Relaxed structures from a DFT study of an adatom of Ag on free-standing monolayer 2H-WSe2

They can include metastable forms and reference structures, such as a clean host or a free molecule. Learned potentials proposed many of the starting structures, and made any amorphous part.

A slab (AgSe72W36, charge +2, net moment 1 μB), relaxed in r2SCAN+rVV10:
109
Lattice="19.7951 0 0 -9.8975 17.143 0 0 0 19" pbc="T T F"
Se 0 1.904 6.845
Se 3.301 1.905 6.846
Se 6.601 1.906 6.841
Se 9.898 1.903 6.836
Se 13.195 1.906 6.841
Se 16.495 1.905 6.846
Se -1.652 4.759 6.843
Se 1.653 4.759 6.843
Se 4.95 4.759 6.838
Se 8.247 4.763 6.837
Se 11.549 4.763 6.836
Se 14.845 4.759 6.838
Se -3.298 7.619 6.838
Se 0 7.615 6.836
Se 3.299 7.62 6.838
Se 6.602 7.619 6.838
Se 9.898 7.616 6.841
Se 13.194 7.619 6.838
Se -4.952 10.474 6.842
Se -1.652 10.478 6.836
Se 1.653 10.478 6.836
Se 4.953 10.474 6.843
Se 8.249 10.475 6.846
Se 11.547 10.475 6.846
Se -6.599 13.334 6.845
Se -3.299 13.337 6.842
Se 0 13.332 6.838
Se 3.3 13.337 6.842
Se 6.6 13.333 6.845
Se -4.948 16.192 6.846
Se -1.651 16.193 6.838
Se 1.652 16.193 6.838
Se 4.948 16.192 6.846
Se 9.898 13.323 6.861
Se -8.239 16.195 6.861
Se 8.239 16.196 6.861
W 0.001 0.008 8.516
W 3.32 0.012 8.522
W 6.601 0.001 8.51
W 13.194 0.002 8.51
W 16.476 0.012 8.522
W -1.647 2.856 8.514
W 1.647 2.856 8.514
W 4.952 2.858 8.51
W 8.253 2.86 8.505
W 11.543 2.86 8.505
W 14.844 2.858 8.51
W 0.001 5.712 8.506
W 3.305 5.716 8.506
W 6.597 5.715 8.505
W 9.898 5.708 8.505
W 13.199 5.715 8.505
W 16.49 5.715 8.506
W -1.646 8.573 8.503
W 1.647 8.573 8.503
W 4.951 8.565 8.506
W 8.249 8.568 8.511
W 11.547 8.568 8.51
W 14.845 8.565 8.506
W -6.597 11.431 8.514
W -3.3 11.429 8.506
W 0.001 11.424 8.503
W 3.301 11.43 8.506
W 6.598 11.431 8.514
W 9.898 11.405 8.522
W -8.24 14.281 8.516
W -4.95 14.284 8.514
W -1.645 14.29 8.506
W 1.646 14.29 8.506
W 4.951 14.284 8.514
W 8.241 14.281 8.516
W 0.001 17.141 8.505
Se 0 1.913 10.185
Se 3.306 1.919 10.182
Se 6.607 1.909 10.175
Se 9.898 1.903 10.173
Se 13.189 1.909 10.175
Se 16.49 1.919 10.183
Se -1.653 4.768 10.174
Se 1.653 4.768 10.174
Se 4.952 4.764 10.175
Se 8.247 4.763 10.173
Se 11.549 4.762 10.173
Se 14.844 4.764 10.175
Se -3.295 7.621 10.171
Se 0 7.618 10.171
Se 3.296 7.621 10.172
Se 6.598 7.615 10.175
Se 9.898 7.61 10.175
Se 13.198 7.615 10.175
Se -4.945 10.47 10.174
Se -1.65 10.476 10.171
Se 1.651 10.476 10.171
Se 4.945 10.47 10.174
Se 8.239 10.463 10.183
Se 11.557 10.463 10.182
Se -6.591 13.329 10.184
Se -3.291 13.333 10.174
Se 0 13.329 10.171
Se 3.292 13.333 10.174
Se 6.592 13.329 10.185
Se 9.898 13.328 10.175
Se -8.242 16.193 10.175
Se -4.932 16.188 10.182
Se -1.646 16.192 10.175
Se 1.647 16.191 10.175
Se 4.933 16.188 10.182
Se 8.243 16.194 10.175
Ag 9.899 15.232 12.164

A slab (AgSe72W36, charge +1), relaxed in r2SCAN+rVV10:
109
Lattice="19.7951 0 0 -9.8975 17.143 0 0 0 19" pbc="T T F"
Se 0.001 1.907 6.865
Se 3.305 1.906 6.865
Se 6.601 1.906 6.86
Se 9.899 1.906 6.858
Se 13.197 1.905 6.861
Se 16.492 1.905 6.866
Se -1.651 4.76 6.863
Se 1.65 4.76 6.862
Se 4.951 4.762 6.859
Se 8.25 4.761 6.858
Se 11.548 4.761 6.858
Se 14.845 4.762 6.86
Se -3.3 7.619 6.859
Se -0.001 7.618 6.858
Se 3.299 7.618 6.859
Se 6.598 7.616 6.859
Se 9.897 7.617 6.86
Se 13.196 7.617 6.86
Se -4.951 10.477 6.863
Se -1.651 10.478 6.859
Se 1.649 10.477 6.859
Se 4.95 10.476 6.862
Se 8.248 10.47 6.864
Se 11.545 10.471 6.864
Se -6.596 13.332 6.864
Se -3.3 13.336 6.863
Se 0 13.336 6.86
Se 3.3 13.336 6.863
Se 6.596 13.332 6.864
Se 9.898 13.322 6.877
Se -8.239 16.195 6.876
Se -4.944 16.195 6.865
Se -1.647 16.193 6.86
Se 1.65 16.193 6.86
Se 4.947 16.194 6.866
Se 8.241 16.194 6.877
W 0.001 0.008 8.531
W 3.319 0.011 8.538
W 6.605 0.003 8.529
W 9.899 0.002 8.526
W 13.193 0.002 8.53
W 16.479 0.01 8.539
W -1.649 2.856 8.532
W 1.652 2.856 8.532
W 4.955 2.861 8.528
W 8.251 2.858 8.525
W 11.547 2.858 8.526
W 14.843 2.861 8.53
W -3.301 5.714 8.526
W 0 5.714 8.526
W 3.301 5.714 8.525
W 6.6 5.713 8.524
W 9.898 5.712 8.525
W 13.196 5.713 8.525
W -1.651 8.572 8.524
W 1.649 8.572 8.524
W 4.949 8.569 8.525
W 8.246 8.564 8.528
W 11.548 8.565 8.529
W 14.845 8.57 8.526
W -3.3 11.43 8.526
W -0.001 11.43 8.524
W 3.298 11.429 8.526
W 6.599 11.427 8.532
W 9.897 11.404 8.537
W 13.195 11.428 8.532
W -8.239 14.28 8.531
W -4.949 14.287 8.532
W -1.649 14.289 8.526
W 1.649 14.289 8.527
W 4.949 14.287 8.532
W 8.24 14.28 8.532
Se 0.001 1.913 10.199
Se 3.309 1.919 10.198
Se 6.605 1.909 10.194
Se 9.899 1.906 10.192
Se 13.193 1.908 10.195
Se 16.489 1.918 10.199
Se -1.651 4.766 10.193
Se 1.651 4.766 10.192
Se 4.952 4.766 10.192
Se 8.25 4.761 10.191
Se 11.547 4.762 10.192
Se 14.844 4.766 10.193
Se -3.299 7.62 10.191
Se -0.001 7.62 10.19
Se 3.298 7.619 10.19
Se 6.595 7.613 10.192
Se 9.897 7.612 10.193
Se 13.199 7.615 10.193
Se -4.946 10.473 10.193
Se -1.649 10.476 10.19
Se 1.647 10.476 10.19
Se 4.944 10.472 10.192
Se 8.239 10.46 10.198
Se 11.554 10.461 10.198
Se -6.59 13.329 10.199
Se -3.295 13.333 10.193
Se 0 13.333 10.191
Se 3.295 13.332 10.193
Se 6.591 13.328 10.199
Se 9.898 13.324 10.187
Se -8.24 16.193 10.187
Se -4.932 16.192 10.198
Se -1.644 16.192 10.193
Se 1.646 16.192 10.194
Se 4.934 16.19 10.199
Se 8.244 16.192 10.189
Ag 9.904 15.229 12.142

A slab (AgSe72W36, charge +1), relaxed in r2SCAN+rVV10:
109
Lattice="19.7951 0 0 -9.8975 17.143 0 0 0 19" pbc="T T F"
Se 0.002 1.912 6.912
Se 3.307 1.907 6.897
Se 6.602 1.906 6.893
Se 9.9 1.906 6.889
Se 13.198 1.907 6.894
Se 16.492 1.908 6.898
Se -1.653 4.763 6.896
Se 1.653 4.762 6.896
Se 4.952 4.761 6.893
Se 8.25 4.762 6.889
Se 11.547 4.762 6.889
Se 14.844 4.762 6.893
Se -3.301 7.62 6.89
Se 0 7.617 6.892
Se 3.3 7.619 6.889
Se 6.599 7.617 6.889
Se 9.897 7.617 6.889
Se 13.195 7.618 6.889
Se -4.95 10.475 6.89
Se -1.65 10.477 6.889
Se 1.65 10.476 6.889
Se 4.949 10.475 6.89
Se 8.248 10.473 6.893
Se 11.545 10.473 6.893
Se -6.599 13.329 6.897
Se -3.3 13.335 6.892
Se 0.001 13.335 6.889
Se 3.302 13.335 6.892
Se 6.6 13.33 6.897
Se 9.898 13.325 6.897
Se -8.24 16.185 6.913
Se -4.945 16.193 6.897
Se -1.647 16.192 6.89
Se 1.651 16.192 6.89
Se 4.949 16.193 6.898
Se 8.243 16.186 6.912
W 0.001 -0.001 8.56
W 3.317 0.009 8.57
W 6.605 0.001 8.559
W 9.899 0.002 8.556
W 13.194 0.002 8.56
W 16.483 0.009 8.57
W 1.668 2.865 8.569
W 4.955 2.859 8.563
W 8.252 2.859 8.556
W 11.547 2.859 8.557
W 14.843 2.86 8.564
W 18.131 2.866 8.57
W -3.303 5.719 8.559
W 0.001 5.714 8.561
W 3.304 5.717 8.559
W 6.602 5.714 8.556
W 9.898 5.714 8.555
W 13.194 5.715 8.557
W -1.651 8.572 8.555
W 1.651 8.572 8.555
W 4.95 8.57 8.555
W 8.248 8.567 8.556
W 11.546 8.568 8.557
W 14.844 8.571 8.555
W -3.3 11.428 8.556
W 0 11.429 8.554
W 3.299 11.428 8.555
W 6.597 11.423 8.559
W 9.897 11.421 8.564
W 13.197 11.422 8.56
W -4.949 14.285 8.562
W -1.648 14.287 8.556
W 1.65 14.287 8.556
W 4.95 14.286 8.562
W 8.249 14.267 8.57
W 11.547 14.265 8.569
Se 0.002 1.935 10.219
Se 3.315 1.912 10.234
Se 6.609 1.906 10.225
Se 9.899 1.906 10.222
Se 13.19 1.907 10.226
Se 16.484 1.913 10.234
Se -1.656 4.778 10.229
Se 1.657 4.777 10.228
Se 4.955 4.768 10.225
Se 8.251 4.763 10.222
Se 11.546 4.763 10.223
Se 14.841 4.769 10.226
Se -3.301 7.624 10.223
Se 0 7.623 10.222
Se 3.301 7.623 10.222
Se 6.599 7.617 10.222
Se 9.897 7.616 10.223
Se 13.196 7.619 10.222
Se -4.946 10.472 10.223
Se -1.649 10.477 10.221
Se 1.649 10.476 10.22
Se 4.945 10.471 10.222
Se 8.244 10.466 10.226
Se 11.549 10.467 10.226
Se -6.588 13.319 10.229
Se -3.295 13.332 10.223
Se 0.001 13.333 10.221
Se 3.296 13.331 10.223
Se 6.589 13.319 10.229
Se 9.898 13.316 10.234
Se -8.219 16.173 10.218
Se -4.93 16.189 10.229
Se -1.643 16.19 10.223
Se 1.647 16.191 10.223
Se 4.934 16.189 10.229
Se 8.224 16.174 10.22
Ag 0.012 0 12.111

A slab (AgSe72W36, net moment 1 μB), relaxed in r2SCAN+rVV10:
109
Lattice="19.7951 0 0 -9.8975 17.143 0 0 0 19" pbc="T T F"
Se 6.601 1.905 6.75
Se 9.899 1.905 6.75
Se 4.95 4.761 6.75
Se 8.249 4.762 6.749
Se 11.548 4.762 6.749
Se 6.598 7.618 6.749
Se 9.897 7.619 6.749
Se 13.197 7.62 6.75
Se 8.247 10.475 6.75
Se 11.546 10.475 6.75
Se 0.001 1.902 6.755
Se 3.302 1.905 6.752
Se 13.197 1.905 6.75
Se 16.496 1.906 6.752
Se -1.651 4.759 6.752
Se 1.651 4.759 6.752
Se 14.846 4.762 6.75
Se -3.299 7.619 6.75
Se 0 7.617 6.751
Se 3.299 7.618 6.75
Se -4.949 10.477 6.751
Se -1.65 10.477 6.751
Se 1.649 10.476 6.751
Se 4.948 10.476 6.75
Se -6.601 13.334 6.753
Se -3.3 13.335 6.752
Se 0.001 13.334 6.751
Se 3.301 13.334 6.751
Se 6.601 13.334 6.753
Se 9.897 13.331 6.752
Se -8.249 16.191 6.755
Se -4.949 16.193 6.753
Se -1.648 16.191 6.751
Se 1.651 16.191 6.751
Se 4.952 16.193 6.753
Se 8.251 16.192 6.755
W 0.001 -0.001 8.422
W 3.301 0.003 8.418
W 6.601 0.001 8.416
W 9.899 0 8.415
W 13.197 0.001 8.416
W 16.496 0.003 8.418
W 1.654 2.856 8.418
W 4.953 2.858 8.415
W 8.25 2.857 8.415
W 11.548 2.858 8.415
W 14.844 2.859 8.416
W 18.143 2.857 8.418
W -3.301 5.715 8.416
W 0 5.712 8.417
W 3.302 5.714 8.416
W 6.6 5.714 8.415
W 9.898 5.714 8.414
W 13.197 5.715 8.415
W -4.949 8.572 8.415
W -1.65 8.571 8.415
W 1.65 8.571 8.415
W 4.949 8.571 8.415
W 8.248 8.57 8.415
W 11.547 8.571 8.415
W -3.3 11.429 8.416
W 0 11.429 8.416
W 3.299 11.429 8.416
W 6.598 11.426 8.416
W 9.897 11.424 8.416
W 13.196 11.427 8.416
W -4.95 14.286 8.417
W -1.649 14.286 8.416
W 1.65 14.286 8.416
W 4.951 14.287 8.417
W 8.251 14.283 8.418
W 11.545 14.283 8.418
Se 0.001 1.911 10.092
Se 3.306 1.907 10.086
Se 6.602 1.906 10.081
Se 9.899 1.905 10.08
Se 13.196 1.906 10.081
Se 16.492 1.908 10.086
Se -1.651 4.765 10.082
Se 1.652 4.764 10.082
Se 4.952 4.762 10.081
Se 8.249 4.762 10.08
Se 11.547 4.763 10.08
Se 14.845 4.763 10.081
Se -3.3 7.62 10.081
Se 0 7.619 10.08
Se 3.299 7.619 10.08
Se 6.598 7.618 10.08
Se 9.897 7.618 10.08
Se 13.196 7.619 10.08
Se -4.949 10.476 10.081
Se -1.65 10.476 10.08
Se 1.649 10.476 10.08
Se 4.948 10.475 10.08
Se 8.247 10.473 10.081
Se 11.546 10.474 10.081
Se -6.597 13.33 10.082
Se -3.299 13.334 10.081
Se 0.001 13.333 10.081
Se 3.3 13.333 10.081
Se 6.597 13.33 10.082
Se 9.897 13.327 10.086
Se -8.241 16.186 10.091
Se -4.945 16.191 10.082
Se -1.648 16.191 10.081
Se 1.65 16.191 10.081
Se 4.947 16.191 10.082
Se 8.243 16.187 10.092
Ag -9.89 17.139 12.251

A slab (AgSe72W36, charge +1), relaxed in HSE06:
109
Lattice="19.7233 0 0 -9.8616 17.0809 0 0 0 19" pbc="T T F"
Se 0 1.901 6.833
Se 3.293 1.898 6.836
Se 6.576 1.898 6.832
Se 9.862 1.898 6.829
Se 13.148 1.898 6.831
Se 16.431 1.898 6.835
Se -1.645 4.743 6.831
Se 1.646 4.743 6.831
Se 4.933 4.744 6.83
Se 8.219 4.744 6.829
Se 11.504 4.744 6.829
Se 14.791 4.744 6.829
Se -3.288 7.59 6.827
Se 0.001 7.59 6.827
Se 3.289 7.59 6.828
Se 6.576 7.589 6.83
Se 9.862 7.589 6.832
Se 13.148 7.589 6.83
Se -4.933 10.437 6.831
Se -1.644 10.438 6.827
Se 1.645 10.438 6.827
Se 4.934 10.437 6.832
Se 8.221 10.433 6.837
Se 11.503 10.433 6.836
Se -6.571 13.283 6.834
Se -3.287 13.286 6.831
Se 0 13.286 6.828
Se 3.288 13.286 6.831
Se 6.572 13.283 6.834
Se 9.862 13.274 6.846
Se -8.209 16.136 6.845
Se -4.928 16.136 6.836
Se -1.642 16.133 6.829
Se 1.643 16.133 6.829
Se 4.929 16.135 6.836
Se 8.209 16.136 6.845
W 0 0.009 8.496
W 3.304 0.009 8.506
W 6.58 0.001 8.496
W 9.862 0.001 8.492
W 13.144 0.001 8.495
W 16.42 0.009 8.505
W -1.645 2.846 8.497
W 1.645 2.846 8.497
W 4.935 2.85 8.496
W 8.22 2.847 8.493
W 11.504 2.847 8.492
W 14.789 2.85 8.495
W -3.289 5.694 8.491
W 0 5.693 8.491
W 3.29 5.693 8.492
W 6.576 5.692 8.492
W 9.862 5.691 8.493
W 13.148 5.692 8.492
W -4.931 8.538 8.492
W -1.643 8.54 8.489
W 1.644 8.54 8.489
W 4.932 8.538 8.492
W 8.217 8.534 8.497
W 11.507 8.535 8.496
W -6.575 11.386 8.498
W -3.287 11.387 8.491
W 0 11.387 8.489
W 3.287 11.387 8.491
W 6.575 11.386 8.498
W 9.862 11.367 8.506
W -8.21 14.229 8.496
W -4.93 14.234 8.497
W -1.642 14.235 8.492
W 1.643 14.235 8.492
W 4.93 14.235 8.497
W 8.21 14.229 8.497
Se 9.862 13.282 10.15
Se -8.216 16.133 10.149
Se 8.216 16.133 10.149
Se 0 1.908 10.159
Se 3.295 1.912 10.162
Se 6.58 1.9 10.158
Se 9.862 1.898 10.155
Se 13.144 1.9 10.157
Se 16.428 1.912 10.161
Se -1.644 4.75 10.154
Se 1.645 4.75 10.155
Se 4.933 4.749 10.156
Se 8.219 4.743 10.155
Se 11.505 4.743 10.155
Se 14.791 4.749 10.156
Se -3.285 7.592 10.153
Se 0 7.593 10.152
Se 3.286 7.592 10.153
Se 6.572 7.586 10.157
Se 9.862 7.585 10.158
Se 13.153 7.586 10.156
Se -4.926 10.434 10.155
Se -1.642 10.437 10.152
Se 1.642 10.437 10.152
Se 4.927 10.434 10.155
Se 8.21 10.424 10.162
Se 11.514 10.424 10.162
Se -6.565 13.279 10.16
Se -3.281 13.283 10.155
Se 0 13.283 10.153
Se 3.282 13.283 10.155
Se 6.566 13.28 10.16
Se -4.914 16.131 10.162
Se -1.638 16.131 10.156
Se 1.639 16.131 10.156
Se 4.915 16.131 10.161
Ag 9.862 15.184 12.173

A slab (AgSe72W36, charge +1), relaxed in HSE06:
109
Lattice="19.7233 0 0 -9.8616 17.0809 0 0 0 19" pbc="T T F"
Se 0.001 1.906 6.876
Se 3.294 1.9 6.864
Se 6.577 1.899 6.86
Se 9.863 1.898 6.856
Se 13.149 1.899 6.86
Se 16.432 1.901 6.864
Se -1.646 4.745 6.864
Se 1.648 4.745 6.864
Se 4.934 4.744 6.86
Se 8.22 4.744 6.856
Se 11.505 4.745 6.856
Se 14.791 4.745 6.86
Se -3.288 7.592 6.857
Se 0 7.589 6.86
Se 3.288 7.591 6.857
Se 6.576 7.59 6.856
Se 9.862 7.59 6.856
Se 13.148 7.591 6.856
Se -4.931 10.437 6.857
Se -1.643 10.438 6.857
Se 1.644 10.438 6.857
Se 4.931 10.437 6.857
Se 8.218 10.435 6.86
Se 11.505 10.435 6.86
Se -6.574 13.281 6.864
Se -3.288 13.286 6.86
Se 0.001 13.285 6.857
Se 3.29 13.286 6.86
Se 6.576 13.281 6.864
Se 9.862 13.278 6.864
Se -8.209 16.126 6.877
Se -4.928 16.133 6.865
Se -1.642 16.132 6.858
Se 1.644 16.132 6.858
Se 4.93 16.134 6.865
Se 8.211 16.126 6.876
W 0.001 -0.001 8.518
W 3.302 0.009 8.533
W 6.58 0.001 8.524
W 9.863 0.001 8.52
W 13.146 0.001 8.523
W 16.424 0.009 8.533
W 4.937 2.849 8.527
W 8.221 2.848 8.52
W 11.504 2.848 8.52
W 14.789 2.85 8.527
W 1.66 2.854 8.532
W 18.066 2.854 8.532
W -3.29 5.697 8.523
W 0.001 5.693 8.525
W 3.292 5.697 8.523
W 6.578 5.694 8.52
W 9.862 5.693 8.519
W 13.147 5.694 8.52
W -4.932 8.539 8.519
W -1.644 8.541 8.52
W 1.645 8.54 8.52
W 4.932 8.539 8.519
W 8.219 8.537 8.52
W 11.505 8.537 8.52
W -6.573 11.381 8.523
W -3.287 11.386 8.52
W 0.001 11.387 8.519
W 3.288 11.386 8.52
W 6.573 11.382 8.523
W 9.862 11.38 8.526
W -4.931 14.233 8.526
W -1.642 14.234 8.52
W 1.644 14.235 8.52
W 4.932 14.234 8.526
W 8.22 14.217 8.532
W 11.505 14.216 8.533
Se 0.002 1.918 10.175
Se 3.303 1.906 10.193
Se 6.584 1.899 10.185
Se 9.863 1.898 10.182
Se 13.142 1.9 10.185
Se 16.423 1.906 10.193
Se 8.221 4.745 10.182
Se 11.504 4.746 10.182
Se -1.65 4.759 10.189
Se 1.651 4.759 10.189
Se 4.938 4.751 10.185
Se 14.787 4.752 10.185
Se -3.289 7.596 10.183
Se 0 7.596 10.183
Se 3.289 7.596 10.183
Se 6.575 7.59 10.182
Se 9.862 7.588 10.182
Se 13.148 7.591 10.182
Se -4.927 10.434 10.183
Se -1.642 10.439 10.181
Se 1.643 10.438 10.181
Se 4.928 10.434 10.183
Se 8.215 10.429 10.185
Se 11.508 10.429 10.185
Se -6.565 13.27 10.189
Se -3.282 13.283 10.183
Se 0.001 13.284 10.182
Se 3.284 13.283 10.183
Se 6.566 13.271 10.189
Se 9.862 13.267 10.193
Se -8.2 16.12 10.176
Se -4.914 16.13 10.189
Se -1.637 16.131 10.184
Se 1.64 16.131 10.183
Se 4.916 16.13 10.189
Se 8.201 16.12 10.176
Ag 0.003 0.003 12.144

A slab (AgSe72W36, net moment 1 μB), relaxed in HSE06:
109
Lattice="19.7233 0 0 -9.8616 17.0809 0 0 0 19" pbc="T T F"
Se -0.004 1.896 6.676
Se 3.287 1.898 6.666
Se 6.575 1.897 6.664
Se 9.862 1.897 6.664
Se 13.149 1.898 6.666
Se 16.44 1.896 6.677
Se -1.643 4.738 6.675
Se 1.644 4.744 6.666
Se 4.931 4.744 6.663
Se 8.218 4.744 6.662
Se 11.506 4.744 6.663
Se 14.793 4.744 6.666
Se -3.286 7.588 6.668
Se 0 7.588 6.668
Se 3.287 7.592 6.664
Se 6.574 7.592 6.662
Se 9.862 7.592 6.662
Se 13.15 7.592 6.664
Se -4.93 10.438 6.666
Se -1.643 10.437 6.666
Se 1.644 10.438 6.666
Se 4.93 10.439 6.663
Se 8.218 10.438 6.663
Se 11.506 10.439 6.664
Se -6.576 13.287 6.668
Se -3.288 13.285 6.666
Se 0.001 13.285 6.666
Se 3.29 13.287 6.668
Se 6.575 13.285 6.666
Se 9.862 13.285 6.666
Se -8.223 16.135 6.675
Se -4.934 16.133 6.668
Se -1.643 16.131 6.665
Se 1.647 16.133 6.668
Se 4.936 16.135 6.675
Se 8.218 16.136 6.676
W -0.002 0.001 8.343
W 3.287 0.002 8.331
W 6.575 0 8.327
W 9.862 0 8.327
W 13.15 0.002 8.331
W 16.439 0.001 8.344
W -1.643 2.844 8.344
W 1.648 2.849 8.326
W 4.933 2.847 8.326
W 8.218 2.847 8.324
W 11.504 2.847 8.326
W 14.789 2.849 8.326
W 0.002 5.692 8.331
W 3.289 5.695 8.326
W 6.575 5.694 8.323
W 9.861 5.694 8.323
W 13.148 5.695 8.326
W 16.435 5.692 8.331
W -4.931 8.54 8.327
W -1.643 8.54 8.329
W 1.644 8.54 8.327
W 4.931 8.54 8.324
W 8.218 8.54 8.323
W 11.505 8.54 8.324
W -6.574 11.387 8.327
W -3.287 11.387 8.327
W 0 11.387 8.327
W 3.288 11.387 8.327
W 6.574 11.385 8.325
W 9.862 11.385 8.326
W -4.931 14.234 8.329
W -1.643 14.234 8.327
W 1.644 14.234 8.329
W 4.934 14.233 8.331
W 8.218 14.229 8.326
W 11.503 14.233 8.331
Se 0.001 1.898 10.005
Se 3.292 1.901 9.991
Se 6.576 1.899 9.987
Se 9.86 1.899 9.987
Se 13.145 1.901 9.991
Se 16.436 1.898 10.005
Se 1.649 4.746 9.991
Se 4.933 4.746 9.986
Se 8.218 4.745 9.985
Se 11.503 4.746 9.986
Se 14.788 4.747 9.991
Se -1.643 4.75 9.998
Se -3.288 7.592 9.99
Se 0.002 7.592 9.99
Se 3.289 7.592 9.987
Se 6.575 7.591 9.985
Se 9.861 7.591 9.985
Se 13.148 7.592 9.987
Se -4.931 10.438 9.988
Se -1.643 10.439 9.989
Se 1.644 10.438 9.988
Se 4.931 10.437 9.987
Se 8.218 10.436 9.986
Se 11.505 10.437 9.987
Se -6.574 13.284 9.99
Se -3.287 13.285 9.989
Se 0 13.285 9.989
Se 3.287 13.283 9.99
Se 6.576 13.28 9.991
Se 9.861 13.28 9.991
Se -8.213 16.129 9.998
Se -4.929 16.133 9.99
Se -1.643 16.132 9.988
Se 1.642 16.133 9.99
Se 4.926 16.129 9.998
Se 8.218 16.131 10.005
Ag 18.082 0.943 12.338

A slab (AgSe72W36, net moment 1 μB), relaxed in HSE06:
109
Lattice="19.7233 0 0 -9.8616 17.0809 0 0 0 19" pbc="T T F"
Se 0 1.895 6.647
Se 3.288 1.898 6.645
Se 6.575 1.898 6.641
Se 9.862 1.897 6.64
Se 13.149 1.898 6.641
Se 16.436 1.898 6.645
Se -1.644 4.741 6.645
Se 1.644 4.741 6.645
Se 4.931 4.744 6.641
Se 8.218 4.744 6.64
Se 11.506 4.744 6.64
Se 14.793 4.744 6.641
Se -3.287 7.59 6.641
Se 0 7.589 6.642
Se 3.287 7.591 6.641
Se 6.575 7.591 6.64
Se 9.862 7.591 6.64
Se 13.149 7.591 6.64
Se -4.931 10.438 6.641
Se -1.644 10.438 6.641
Se 1.644 10.438 6.641
Se 4.932 10.438 6.641
Se 8.218 10.438 6.641
Se 11.506 10.438 6.641
Se -6.577 13.286 6.645
Se -3.289 13.286 6.642
Se 0 13.285 6.641
Se 3.289 13.286 6.642
Se 6.578 13.286 6.645
Se 9.862 13.285 6.645
Se -8.22 16.133 6.647
Se -4.933 16.134 6.645
Se -1.644 16.132 6.641
Se 1.645 16.132 6.641
Se 4.934 16.134 6.645
Se 8.221 16.133 6.647
W 0 0 8.311
W 3.287 0.002 8.307
W 6.576 0.001 8.304
W 9.862 0 8.302
W 13.148 0.001 8.304
W 16.437 0.002 8.308
W 1.646 2.845 8.308
W 4.934 2.848 8.303
W 8.219 2.847 8.302
W 11.505 2.847 8.302
W 14.79 2.848 8.303
W 18.078 2.845 8.307
W -3.288 5.693 8.304
W 0 5.692 8.305
W 3.289 5.694 8.304
W 6.575 5.694 8.302
W 9.862 5.693 8.301
W 13.149 5.694 8.302
W -4.931 8.54 8.302
W -1.643 8.54 8.303
W 1.644 8.54 8.303
W 4.931 8.54 8.302
W 8.218 8.54 8.302
W 11.506 8.54 8.302
W -6.574 11.386 8.304
W -3.287 11.387 8.303
W 0 11.387 8.302
W 3.288 11.387 8.303
W 6.575 11.386 8.304
W 9.862 11.384 8.303
W -4.932 14.234 8.305
W -1.643 14.234 8.303
W 1.644 14.234 8.303
W 4.933 14.234 8.305
W 8.221 14.233 8.307
W 11.503 14.233 8.307
Se 0 1.897 9.977
Se 3.293 1.901 9.97
Se 6.577 1.899 9.965
Se 9.862 1.898 9.963
Se 13.147 1.899 9.965
Se 16.431 1.901 9.97
Se -1.645 4.746 9.967
Se 1.645 4.746 9.967
Se 4.933 4.746 9.965
Se 8.219 4.745 9.963
Se 11.505 4.745 9.963
Se 14.791 4.746 9.965
Se -3.287 7.592 9.964
Se 0 7.591 9.965
Se 3.288 7.592 9.964
Se 6.575 7.591 9.963
Se 9.862 7.59 9.963
Se 13.149 7.591 9.963
Se -4.93 10.437 9.964
Se -1.643 10.438 9.964
Se 1.644 10.438 9.964
Se 4.931 10.437 9.964
Se 8.219 10.435 9.965
Se 11.506 10.435 9.965
Se -6.573 13.282 9.967
Se -3.287 13.285 9.965
Se 0 13.285 9.964
Se 3.287 13.285 9.965
Se 6.574 13.282 9.967
Se 9.862 13.278 9.97
Se -8.218 16.132 9.977
Se -4.928 16.132 9.967
Se -1.642 16.132 9.964
Se 1.643 16.132 9.964
Se 4.929 16.132 9.967
Se 8.219 16.132 9.977
Ag 0.001 0.002 12.36
